Relaxed point defects in LiSnCuMgS4 (I-4)

Each is one defect in a periodic cell, named by the atoms that it adds and removes. Nearby atoms may have rearranged, and its site needn't be the most stable one. Unless it was free, the lattice is the bulk crystal's, which may come from another functional.

Ni in place of one Cu atom (Cu5Li6Mg6NiS24Sn6, charge +1, atomic moments summing to 1.8 μB), relaxed in r2SCAN:
48
Lattice="2.787 -8.3611 -5.5061 2.787 8.3611 -5.5061 8.3611 -2.787 5.5061" pbc="T T T"
Cu 5.564 -2.802 -8.267
Mg 8.372 -0.002 -8.227
Ni 5.603 2.826 -8.176
S 4.239 1.401 -7.001
S 4.229 -4.122 -6.922
S 6.902 -1.46 -6.935
Sn 5.561 -5.534 -5.496
Li 2.796 -2.783 -5.497
Li 8.356 -2.815 -5.515
Sn 11.144 -0.07 -5.52
Sn 5.603 -0.006 -5.517
Sn 5.54 5.604 -5.472
S 4.092 -6.88 -4.05
S 12.587 -4.264 -4.103
S 7.016 -4.249 -4.063
S 4.13 -1.294 -4.101
S 9.678 -1.344 -4.091
S 7.006 1.349 -4.1
S 4.119 4.224 -4.097
Mg 11.1 -2.85 -2.8
Mg 5.617 -2.72 -2.78
Cu 2.782 0.012 -2.751
Cu 8.351 0.022 -2.768
Cu 8.357 5.56 -2.762
Cu 8.37 -5.579 -2.748
Mg 5.554 2.777 -2.732
Mg 11.14 2.796 -2.746
S 9.706 -9.826 -1.438
S 7.063 -6.933 -1.397
S 4.16 -4.16 -1.409
S 9.687 -4.247 -1.398
S 1.461 -1.336 -1.424
S 7.045 -1.316 -1.411
S 4.079 1.35 -1.382
S 9.693 1.345 -1.438
S 7.029 4.219 -1.424
Li 5.613 -5.586 0.012
Sn 8.366 -2.776 -0.004
Li 5.569 0.005 0.006
Li 11.135 0.004 -0.032
Sn 8.357 2.771 -0.014
Li 11.124 5.558 -0.002
S 9.815 -7.099 1.445
S 6.931 -4.113 1.412
S 4.224 -1.455 1.429
S 9.82 -1.449 1.405
S 6.916 1.455 1.413
Mg 8.365 0.001 2.733

Ni in place of one Cu atom (Cu5Li6Mg6NiS24Sn6, charge +3, atomic moments summing to 3.5 μB), loosely relaxed in r2SCAN:
48
Lattice="2.787 -8.3611 -5.5061 2.787 8.3611 -5.5061 8.3611 -2.787 5.5061" pbc="T T T"
Li 5.578 -0.017 -10.987
Cu 5.555 -2.803 -8.254
Mg 8.423 -0.08 -8.234
S 4.315 1.472 -6.955
S 4.234 -4.138 -6.885
S 6.909 -1.469 -6.919
Sn 5.603 -5.557 -5.494
Li 2.792 -2.751 -5.51
Li 8.373 -2.786 -5.494
Sn 5.635 0.001 -5.503
Sn 11.141 -0.018 -5.496
Sn 5.524 5.553 -5.512
S 12.6 -4.263 -4.079
S 7.029 -4.24 -4.065
S 4.121 -1.278 -4.119
S 9.705 -1.329 -4.063
S 7.035 1.348 -4.074
S 4.088 4.238 -4.092
S 4.198 -6.937 -4.036
Ni 2.774 -5.57 -2.868
Cu 8.375 -5.581 -2.762
Mg 5.552 -2.766 -2.774
Cu 2.77 0.016 -2.768
Cu 8.349 0.002 -2.753
Cu 8.365 5.562 -2.75
Mg 11.161 -2.792 -2.739
Mg 5.556 2.793 -2.737
Mg 11.084 2.848 -2.708
S 4.068 -4.265 -1.467
S 9.69 -9.821 -1.389
S 7.073 -6.938 -1.437
S 9.689 -4.22 -1.413
S 1.457 -1.324 -1.413
S 7.03 -1.345 -1.436
S 4.091 1.349 -1.411
S 9.658 1.344 -1.405
S 7.044 4.235 -1.419
Li 5.586 -5.592 -0.029
Sn 8.359 -2.778 -0.005
Li 5.564 -0.001 -0.013
Li 11.14 0.005 -0.023
Sn 8.345 2.785 0.017
S 9.748 -6.969 1.448
S 6.886 -4.108 1.388
S 4.247 -1.521 1.38
S 9.814 -1.453 1.4
S 6.902 1.441 1.426
Mg 8.369 -0.009 2.773

Ni in place of one Cu atom (Cu5Li6Mg6NiS24Sn6, charge -1, atomic moments summing to 1.7 μB), relaxed in r2SCAN:
48
Lattice="2.787 -8.3611 -5.5061 2.787 8.3611 -5.5061 8.3611 -2.787 5.5061" pbc="T T T"
Cu 5.567 -2.796 -8.254
S 4.234 -4.151 -6.938
S 6.888 -1.424 -6.943
S 4.239 1.447 -6.936
Sn 5.566 -5.59 -5.513
Li 2.791 -2.836 -5.461
Li 8.373 -2.76 -5.539
Li 13.9 -2.805 -5.5
Sn 5.561 0.004 -5.509
Li 8.343 2.787 -5.511
S 4.066 -6.898 -4.122
S 12.566 -4.251 -4.071
S 7.024 -4.215 -4.149
S 4.136 -1.338 -4.088
S 7.006 1.324 -4.081
S 4.124 4.246 -4.092
S 9.649 -1.396 -4.044
Mg 5.547 -8.307 -2.758
Cu 8.319 -5.556 -2.764
Mg 5.601 -2.794 -2.771
Cu 2.774 -0.004 -2.758
Mg 5.567 2.789 -2.761
Ni 2.883 -5.591 -2.704
Mg 11.107 -2.79 -2.747
Cu 8.357 -0.021 -2.744
S 9.795 -9.903 -1.484
S 6.912 -6.817 -1.482
S 9.7 -4.276 -1.398
S 4.145 -4.206 -1.421
S 7.014 -1.357 -1.384
S 1.442 -1.293 -1.383
S 4.132 1.335 -1.429
S 9.671 1.361 -1.426
S 7.033 4.227 -1.44
Sn 8.385 -8.34 -0.014
Sn 2.796 -2.759 0.007
Sn 8.368 -2.817 -0.007
Li 5.561 -0.006 0.03
Li 11.153 0.024 -0.034
Sn 8.341 2.789 0.004
S 6.935 -4.16 1.398
S 9.834 -1.461 1.365
S 6.913 1.457 1.436
S 4.224 -1.436 1.465
S 9.909 -6.992 1.575
Cu 5.604 -2.789 2.733
Mg 8.368 -0.049 2.737
Mg 8.395 -5.564 2.78

Ni in place of one Cu atom (Cu5Li6Mg6NiS24Sn6, atomic moments summing to 1 μB), loosely relaxed in r2SCAN:
48
Lattice="2.787 -8.3611 -5.5061 2.787 8.3611 -5.5061 8.3611 -2.787 5.5061" pbc="T T T"
Cu 5.564 -2.788 -8.263
Ni 5.604 2.774 -8.226
S 4.243 -4.132 -6.925
S 6.892 -1.434 -6.936
S 4.212 1.453 -6.938
Sn 5.58 -5.579 -5.512
Li 2.787 -2.814 -5.488
Li 8.356 -2.787 -5.531
Sn 5.551 0.005 -5.526
Sn 11.148 -0.027 -5.507
Sn 5.567 5.59 -5.476
S 4.103 -6.886 -4.098
S 12.577 -4.251 -4.098
S 7.022 -4.233 -4.093
S 4.124 -1.317 -4.101
S 9.694 -1.34 -4.096
S 7.002 1.331 -4.111
S 4.118 4.238 -4.09
Mg 5.561 -8.343 -2.754
Cu 8.357 -5.566 -2.754
Mg 5.58 -2.769 -2.773
Mg 11.132 -2.803 -2.762
Cu 2.779 0.005 -2.753
Cu 8.348 0.003 -2.769
Mg 5.566 2.784 -2.762
Mg 11.156 2.787 -2.744
S 4.082 -4.184 -1.45
S 9.692 -9.805 -1.432
S 7.045 -6.916 -1.404
S 9.692 -4.243 -1.402
S 1.459 -1.342 -1.412
S 7.03 -1.341 -1.42
S 4.123 1.34 -1.428
S 9.679 1.345 -1.434
S 7.029 4.226 -1.435
Li 5.558 -5.56 -0.023
Sn 8.359 -2.783 -0.001
Li 5.569 0.003 -0.002
Li 11.127 0.008 -0.008
Sn 8.353 2.784 -0.014
Li 11.128 5.571 -0.006
S 6.924 -4.124 1.412
S 9.795 -1.457 1.416
S 4.225 -1.434 1.433
S 6.918 1.46 1.412
S 9.816 -7.085 1.461
Cu 5.573 -2.784 2.744
Mg 8.36 0.006 2.748

Ni in place of one Cu atom (Cu5Li6Mg6NiS24Sn6, charge +2, atomic moments summing to 2.7 μB), loosely relaxed in r2SCAN:
48
Lattice="2.787 -8.3611 -5.5061 2.787 8.3611 -5.5061 8.3611 -2.787 5.5061" pbc="T T T"
Li 5.571 -0.018 -10.983
Cu 5.553 -2.81 -8.26
Mg 8.432 -0.075 -8.223
S 4.307 1.462 -6.964
S 4.231 -4.136 -6.884
S 6.911 -1.479 -6.925
Sn 5.604 -5.556 -5.491
Li 8.375 -2.806 -5.5
Li 2.79 -2.744 -5.508
Sn 5.632 -0.002 -5.513
Sn 11.141 -0.016 -5.496
Sn 5.528 5.553 -5.507
S 12.591 -4.266 -4.081
S 7.028 -4.238 -4.061
S 4.129 -1.284 -4.11
S 9.699 -1.328 -4.08
S 7.035 1.345 -4.088
S 4.099 4.225 -4.088
S 4.202 -6.935 -4.03
Ni 2.772 -5.57 -2.865
Cu 8.376 -5.575 -2.76
Mg 5.564 -2.764 -2.759
Mg 11.148 -2.796 -2.758
Cu 2.768 0.016 -2.765
Cu 8.346 0.005 -2.764
Mg 5.567 2.785 -2.733
Mg 11.077 2.852 -2.715
Cu 8.367 5.567 -2.745
S 4.068 -4.262 -1.463
S 9.699 -9.812 -1.392
S 7.065 -6.932 -1.419
S 9.692 -4.211 -1.414
S 1.455 -1.325 -1.412
S 7.027 -1.34 -1.422
S 4.093 1.348 -1.407
S 9.668 1.347 -1.415
S 7.041 4.224 -1.41
Li 5.588 -5.594 -0.022
Sn 8.358 -2.771 -0.005
Li 5.564 -0.007 -0.007
Li 11.137 0.007 -0.029
Sn 8.342 2.772 0.014
S 9.75 -6.968 1.448
S 6.888 -4.099 1.384
S 4.248 -1.513 1.382
S 9.813 -1.446 1.402
S 6.902 1.442 1.419
Mg 8.364 -0.002 2.763
